PdNb2Te4Se2 (Cm)

This crystal was modelled from PdNb2Se6 (C2/m; itself a constructed crystal) by replacing 66.7% of the Se by Te in an ordered pattern.

Method
Our DFT code relaxed the cell in r2SCAN+rVV10, with our DFT code's soft PAW datasets, plane waves to 500 eV, Gaussian smearing of 0.1 eV. That geometry also served for the hybrid HSE06 (our DFT code) and the hybrid HISS (our DFT code). A copy was also relaxed with rVV10 (our DFT code).

Computing times, on virtual CPUs of a shared AMD EPYC server
Method | k-points | One run
r2SCAN+rVV10 (our DFT code) | 9×9×9 | 4.8 min on 2 CPUs
r2SCAN+rVV10 (VASP) | 9×9×9 | not given
rVV10 (our DFT code) | 9×9×9 | 2.8 min on 2 CPUs
r2SCAN-L (VASP) | 9×9×9 | not given
r2SCAN (our DFT code) | 9×9×9 | 2.4 min on 2 CPUs
HISS (our DFT code) | 9×9×9 | 2.5 min on 16 CPUs
HSE06 (our DFT code) | 9×9×9 | 2.6 min on 16 CPUs
One run is the wall time to compute the 9-atom cell from scratch, at fixed geometry with those k-points, plus any analysis of its bands, orbitals and charges, which differs between methods.

HSE06 tends to make a metal's bands too wide and its moments too large, so a GGA is often nearer to measurement. HISS tends to make a metal's bands too wide and its moments too large, so a GGA is often nearer to measurement. HISS is a doubly range-separated hybrid on PBE, with exact exchange only at middle range. The density of states is a broadened average over interpolated bands, and can be 20% or more from the value at the Fermi level itself.

Structure
The crystal is monoclinic, Cm (No. 8), with a = 13.550 Å, b = 3.493 Å, c = 10.876 Å, β = 116.6°. Its sites are Te 2a (0.0007, 0, 0.7635), 2a (0.9974, 0, 0.2455), 2a (0.7815, 0, 0.8811), 2a (0.3471, 0, 0.4516); Se 2a (0.2010, 0, 0.1236), 2a (0.6794, 0, 0.5403); Nb 2a (0.6724, 0, 0.2832), 2a (0.3231, 0, 0.7079); Pd 2a (0.9974, 0, 0.0034).

Properties
Property | Method and value
Formation energy (eV/atom) | r2SCAN+rVV10 gives −0.586, rVV10 gives −0.445
Volume per atom (Å³) | r2SCAN+rVV10 gives 25.57, rVV10 gives 26.42
Density of states within 0.4 eV of E_F (states/eV per atom) | r2SCAN+rVV10 gives 0.26, HSE06 gives 0.19, rVV10 gives 0.31, HISS gives 0.17

It has no band gap in r2SCAN+rVV10, and the states at the Fermi level are mainly Nb d and Te p. It has none in HISS or HSE06 either.